Relaxed crystal structures

Ba3AsI3 (I4132), relaxed in r2SCAN+rVV10:
{"group": "I4_132", "cell": {"a": 13.664}, "sites": [["As", "8a", 0.125, 0.125, 0.125], ["Ba", "24g", 0.125, 0.1144, 0.3644], ["I", "24h", 0.125, 0.3803, 0.8697]]}

Ra3AsI3 (I4132), relaxed in r2SCAN+rVV10:
{"group": "I4_132", "cell": {"a": 14.062}, "sites": [["As", "8a", 0.125, 0.125, 0.125], ["Ra", "24g", 0.125, 0.1147, 0.3647], ["I", "24h", 0.125, 0.3799, 0.8701]]}

Ba3AsI3 (P21/m), relaxed in r2SCAN+rVV10:
{"group": "P2_1/m", "cell": {"a": 9.678, "b": 4.884, "c": 13.625, "beta": 95.34}, "sites": [["As", "2e", 0.1379, 0.75, 0.132], ["Ba", "2e", 0.0916, 0.75, 0.8878], ["Ba", "2e", 0.3607, 0.25, 0.1362], ["Ba", "2e", 0.1545, 0.75, 0.3709], ["I", "2e", 0.3667, 0.25, 0.8755], ["I", "2e", 0.893, 0.25, 0.3725], ["I", "2e", 0.4035, 0.25, 0.3879]]}

Ba3AsI3 (P21/m), relaxed in r2SCAN:
{"group": "P2_1/m", "cell": {"a": 9.834, "b": 4.922, "c": 13.766, "beta": 94.8}, "sites": [["As", "2e", 0.1354, 0.75, 0.1309], ["Ba", "2e", 0.0919, 0.75, 0.8882], ["Ba", "2e", 0.3562, 0.25, 0.1358], ["Ba", "2e", 0.1494, 0.75, 0.3685], ["I", "2e", 0.3692, 0.25, 0.8779], ["I", "2e", 0.8941, 0.25, 0.3729], ["I", "2e", 0.3936, 0.25, 0.3864]]}

Eu3AsI3 (I4132), relaxed in r2SCAN+rVV10:
{"group": "I4_132", "cell": {"a": 12.682}, "sites": [["As", "8a", 0.125, 0.125, 0.125], ["Eu", "24g", 0.125, 0.113, 0.363], ["I", "24h", 0.125, 0.3815, 0.8685]]}

Ba3AsI3 (R3c), relaxed in r2SCAN+rVV10:
{"group": "R3c", "cell": {"a": 15.059, "c": 8.588}, "sites": [["As", "6a", 0, 0, 0.1667], ["Ba", "18b", 0.8553, 0.0306, 0.4222], ["I", "18b", 0.8841, 0.2518, 0.6187]]}

Ba3AsI3 (P213), relaxed in r2SCAN+rVV10:
{"group": "P2_13", "cell": {"a": 10.272}, "sites": [["As", "4a", 0.0819, 0.0819, 0.0819], ["Ba", "12b", 0.3509, 0.0031, 0.2759], ["I", "4a", 0.3355, 0.3355, 0.3355], ["I", "4a", 0.5549, 0.5549, 0.5549], ["I", "4a", 0.823, 0.823, 0.823]]}

Ra3AsI3 (R3c), relaxed in r2SCAN+rVV10:
{"group": "R3c", "cell": {"a": 15.34, "c": 8.849}, "sites": [["As", "6a", 0, 0, 0.1667], ["Ra", "18b", 0.8541, 0.031, 0.4216], ["I", "18b", 0.8874, 0.2567, 0.6179]]}

Ra3AsI3 (Cc), relaxed in r2SCAN+rVV10:
{"group": "Cc", "cell": {"a": 10.631, "b": 14.877, "c": 9.14, "beta": 124.92}, "sites": [["Ra", "4a", 0, 0.0528, 0], ["Ra", "4a", 0.052, 0.297, 0.7009], ["Ra", "4a", 0.3759, 0.1001, 0.6098], ["As", "4a", 0.2234, 0.0839, 0.8539], ["I", "4a", 0.162, 0.4866, 0.0007], ["I", "4a", 0.2463, 0.256, 0.2409], ["I", "4a", 0.44, 0.3258, 0.8149]]}

Ra3AsI3 (C2), relaxed in r2SCAN+rVV10:
{"group": "C2", "cell": {"a": 14.941, "b": 10.499, "c": 10.59, "beta": 134.67}, "sites": [["Ra", "2a", 0, 0, 0], ["Ra", "2b", 0, 0.205, 0.5], ["Ra", "4c", 0.1521, 0.6335, 0.9045], ["Ra", "4c", 0.2021, 0.8767, 0.6001], ["As", "4c", 0.0868, 0.9488, 0.7736], ["I", "4c", 0.0457, 0.3112, 0.8686], ["I", "4c", 0.1679, 0.6945, 0.2532], ["I", "4c", 0.1719, 0.5372, 0.598]]}
